Relaxed surfaces of SrCoGe2O6 (C2/c)

Miller indices refer to the conventional cell with roughly a = 10.4 Å, b = 9.2 Å, c = 5.4 Å, beta = 106.2°. A slab's termination, or an adsorbate's site, needn't be the most stable one. Unless it was free, the lattice is the bulk crystal's, which may come from another functional.

A (010) slab (4 Co, 8 Ge, 24 O and 4 Sr atoms), relaxed in r2SCAN:
40
Lattice="5.4923 0 0 -2.7451 9.883 0 0 0 24.8448" pbc="T T F"
O 5.012 1.525 7.683
O 0.482 8.358 7.683
Sr 1.373 0 8.136
Ge 4.494 2.235 9.119
Ge 0.999 7.648 9.119
O 4.364 3.935 9.434
O 1.129 5.948 9.434
O 2.901 1.507 9.701
Co 2.747 4.942 9.711
O 2.592 8.376 9.701
O 0.176 1.465 10.332
O -0.175 8.418 10.332
Ge 1.718 2.087 10.96
O 1.712 3.824 10.989
Co 0.001 4.942 10.99
O 3.781 6.059 10.989
Ge -1.717 7.796 10.96
Sr 4.119 0 11.774
O 2.16 1.326 12.431
O -0.798 3.61 12.415
O 0.799 6.273 12.415
O -2.159 8.557 12.431
Sr 2.747 4.942 13.083
Co 1.373 0 13.838
O 5.121 1.114 13.841
O 0.372 8.769 13.841
Ge -0.364 2.847 13.885
Ge 0.365 7.036 13.885
O 1.183 3.464 14.513
O -1.182 6.419 14.513
Co 4.119 0 15.141
O 3.944 3.425 15.146
O 1.549 6.458 15.146
O 2.484 0.986 15.421
O 3.009 8.897 15.421
Ge 2.354 2.69 15.73
Ge 3.139 7.193 15.73
Sr 0.001 4.942 16.701
O 1.838 3.405 17.163
O 3.655 6.478 17.163

A (010) slab with CO added as an adsorbate (1 C, 4 Co, 8 Ge, 25 O and 4 Sr atoms), relaxed in r2SCAN with the first 23 atoms held:
42
Lattice="5.4923 0 0 -2.7451 9.883 0 0 0 24.8448" pbc="T T F"
O 5.012 1.525 6.433
O 0.482 8.358 6.433
Sr 1.373 0 6.886
Ge 4.494 2.235 7.869
Ge 0.999 7.648 7.869
O 4.364 3.935 8.184
O 1.129 5.948 8.184
O 2.901 1.507 8.451
Co 2.747 4.942 8.461
O 2.592 8.376 8.451
O 0.176 1.465 9.082
O -0.175 8.418 9.082
Ge 1.718 2.087 9.71
O 1.712 3.824 9.739
Co 0.001 4.942 9.74
O 3.781 6.059 9.739
Ge -1.717 7.796 9.71
Sr 4.119 0 10.524
O 2.16 1.326 11.181
O -0.798 3.61 11.165
O 0.799 6.273 11.165
O -2.159 8.557 11.181
Sr 2.747 4.942 11.833
O 5.107 1.113 12.622
Ge -0.376 2.848 12.636
Ge 0.405 7.051 12.642
Co -1.378 9.849 12.623
O 0.422 8.787 12.684
O 1.153 3.494 13.275
O -1.126 6.373 13.26
O 3.917 3.433 13.882
O 1.583 6.406 13.884
Co 4.175 0.085 14.049
O 2.418 1.006 14.093
O -2.434 8.808 14.108
Ge 2.331 2.7 14.457
Ge 3.176 7.122 14.454
Sr 0.024 4.93 15.438
C 4.841 0.827 15.736
O 1.84 3.37 15.922
O 3.671 6.443 15.914
O 5.187 0.961 16.805

A (010) slab with CO added as an adsorbate (1 C, 4 Co, 8 Ge, 25 O and 4 Sr atoms, net moment 2 μB), relaxed in r2SCAN with the first 23 atoms held:
42
Lattice="5.4923 0 0 -2.7451 9.883 0 0 0 24.8448" pbc="T T F"
O 5.012 1.525 6.433
O 0.482 8.358 6.433
Sr 1.373 0 6.886
Ge 4.494 2.235 7.869
Ge 0.999 7.648 7.869
O 4.364 3.935 8.184
O 1.129 5.948 8.184
O 2.901 1.507 8.451
Co 2.747 4.942 8.461
O 2.592 8.376 8.451
O 0.176 1.465 9.082
O -0.175 8.418 9.082
Ge 1.718 2.087 9.71
O 1.712 3.824 9.739
Co 0.001 4.942 9.74
O 3.781 6.059 9.739
Ge -1.717 7.796 9.71
Sr 4.119 0 10.524
O 2.16 1.326 11.181
O -0.798 3.61 11.165
O 0.799 6.273 11.165
O -2.159 8.557 11.181
Sr 2.747 4.942 11.833
Co 1.4 0.014 12.559
Ge -0.401 2.826 12.645
Ge 0.393 7.087 12.619
O 0.425 8.815 12.61
O 5.052 1.082 12.695
O 1.156 3.46 13.243
O -1.149 6.449 13.251
O 3.927 3.484 13.888
O 1.579 6.478 13.869
O 2.521 1.041 14.021
Co 4.158 0.014 14.098
O -2.425 8.935 14.074
Ge 2.348 2.716 14.444
Ge 3.161 7.224 14.433
Sr 0.013 4.989 15.43
C 0.886 9.224 15.623
O 1.81 3.385 15.893
O 3.654 6.532 15.887
O 0.552 8.825 16.638

A (010) slab with H2O added as an adsorbate (4 Co, 8 Ge, 2 H, 25 O and 4 Sr atoms), relaxed in r2SCAN with the first 23 atoms held:
43
Lattice="5.4923 0 0 -2.7451 9.883 0 0 0 24.8448" pbc="T T F"
O 5.012 1.525 6.433
O 0.482 8.358 6.433
Sr 1.373 0 6.886
Ge 4.494 2.235 7.869
Ge 0.999 7.648 7.869
O 4.364 3.935 8.184
O 1.129 5.948 8.184
O 2.901 1.507 8.451
Co 2.747 4.942 8.461
O 2.592 8.376 8.451
O 0.176 1.465 9.082
O -0.175 8.418 9.082
Ge 1.718 2.087 9.71
O 1.712 3.824 9.739
Co 0.001 4.942 9.74
O 3.781 6.059 9.739
Ge -1.717 7.796 9.71
Sr 4.119 0 10.524
O 2.16 1.326 11.181
O -0.798 3.61 11.165
O 0.799 6.273 11.165
O -2.159 8.557 11.181
Sr 2.747 4.942 11.833
Co 1.361 0 12.604
O 5.096 1.097 12.606
Ge -0.385 2.826 12.627
Ge 0.375 7.036 12.643
O 0.361 8.774 12.66
O 1.129 3.484 13.303
O -1.161 6.38 13.266
O 3.889 3.445 13.833
O 1.564 6.425 13.892
Co 4.073 0.027 14.001
O 3.014 8.849 14.133
O 2.366 1.008 14.241
Ge 2.341 2.734 14.482
Ge 3.155 7.158 14.466
H 0.533 0.782 15.394
Sr -0.032 4.885 15.404
O 5.147 1.184 15.55
O 1.924 3.475 15.94
O -1.794 6.499 15.921
H 4.944 1.015 16.475

A (010) slab (4 Co, 8 Ge, 24 O and 4 Sr atoms), relaxed in HSE06+D4 with the first 23 atoms held:
40
Lattice="5.4923 0 0 -2.7451 9.883 0 0 0 24.8448" pbc="T T F"
O 5.012 1.525 6.433
O 0.482 8.358 6.433
Sr 1.373 0 6.886
Ge 4.494 2.235 7.869
Ge 0.999 7.648 7.869
O 4.364 3.935 8.184
O 1.129 5.948 8.184
O 2.901 1.507 8.451
Co 2.747 4.942 8.461
O 2.592 8.376 8.451
O 0.176 1.465 9.082
O -0.175 8.418 9.082
Ge 1.718 2.087 9.71
O 1.712 3.824 9.739
Co 0.001 4.942 9.74
O 3.781 6.059 9.739
Ge -1.717 7.796 9.71
Sr 4.119 0 10.524
O 2.16 1.326 11.181
O -0.798 3.61 11.165
O 0.799 6.273 11.165
O -2.159 8.557 11.181
Sr 2.747 4.942 11.833
Co 1.375 -0.001 12.588
O 5.118 1.117 12.586
Ge -0.361 2.843 12.623
Ge 0.37 7.039 12.625
O 0.38 8.765 12.587
O 1.188 3.453 13.241
O -1.18 6.429 13.24
Co 4.122 0 13.893
O 3.948 3.421 13.878
O 1.553 6.462 13.881
O 2.49 0.998 14.173
O 3.01 8.885 14.173
Ge 2.357 2.696 14.458
Ge 3.144 7.187 14.459
Sr 0.004 4.94 15.433
O 1.833 3.415 15.884
O 3.671 6.468 15.884

A (010) slab with CO added as an adsorbate (1 C, 4 Co, 8 Ge, 25 O and 4 Sr atoms, net moment 2 μB), relaxed in HSE06+D4 with the first 23 atoms held:
42
Lattice="5.4923 0 0 -2.7451 9.883 0 0 0 24.8448" pbc="T T F"
O 5.012 1.525 6.433
O 0.482 8.358 6.433
Sr 1.373 0 6.886
Ge 4.494 2.235 7.869
Ge 0.999 7.648 7.869
O 4.364 3.935 8.184
O 1.129 5.948 8.184
O 2.901 1.507 8.451
Co 2.747 4.942 8.461
O 2.592 8.376 8.451
O 0.176 1.465 9.082
O -0.175 8.418 9.082
Ge 1.718 2.087 9.71
O 1.712 3.824 9.739
Co 0.001 4.942 9.74
O 3.781 6.059 9.739
Ge -1.717 7.796 9.71
Sr 4.119 0 10.524
O 2.16 1.326 11.181
O -0.798 3.61 11.165
O 0.799 6.273 11.165
O -2.159 8.557 11.181
Sr 2.747 4.942 11.833
Co 1.396 0.008 12.564
Ge -0.399 2.829 12.633
Ge 0.39 7.091 12.605
O 0.423 8.808 12.589
O 5.055 1.092 12.681
O 1.159 3.458 13.221
O -1.156 6.461 13.228
O 3.928 3.48 13.871
O 1.57 6.492 13.862
O 2.533 1.052 14.049
Co 4.166 0.034 14.075
O -2.434 8.931 14.1
Ge 2.346 2.726 14.424
Ge 3.157 7.225 14.41
Sr 0.004 4.989 15.394
C 0.8 9.209 15.611
O 1.794 3.404 15.861
O 3.669 6.53 15.856
O 0.397 8.83 16.592

A (010) slab with H2O added as an adsorbate (4 Co, 8 Ge, 2 H, 25 O and 4 Sr atoms), relaxed in HSE06+D4 with the first 23 atoms held:
43
Lattice="5.4923 0 0 -2.7451 9.883 0 0 0 24.8448" pbc="T T F"
O 5.012 1.525 6.433
O 0.482 8.358 6.433
Sr 1.373 0 6.886
Ge 4.494 2.235 7.869
Ge 0.999 7.648 7.869
O 4.364 3.935 8.184
O 1.129 5.948 8.184
O 2.901 1.507 8.451
Co 2.747 4.942 8.461
O 2.592 8.376 8.451
O 0.176 1.465 9.082
O -0.175 8.418 9.082
Ge 1.718 2.087 9.71
O 1.712 3.824 9.739
Co 0.001 4.942 9.74
O 3.781 6.059 9.739
Ge -1.717 7.796 9.71
Sr 4.119 0 10.524
O 2.16 1.326 11.181
O -0.798 3.61 11.165
O 0.799 6.273 11.165
O -2.159 8.557 11.181
Sr 2.747 4.942 11.833
O 5.091 1.101 12.59
Ge -0.382 2.823 12.615
Ge 0.387 7.042 12.632
O 0.378 8.771 12.649
Co -1.382 9.878 12.598
O -1.154 6.392 13.239
O 1.135 3.471 13.279
O 3.893 3.439 13.817
O 1.574 6.432 13.875
Co 4.091 0.033 14.001
O 3.025 8.841 14.134
O 2.376 1.014 14.237
Ge 3.167 7.155 14.441
Ge 2.343 2.734 14.457
H 0.556 0.793 15.397
Sr -0.021 4.887 15.38
O -0.325 1.178 15.551
O 1.908 3.475 15.906
O -1.77 6.49 15.885
H 4.98 1.048 16.482
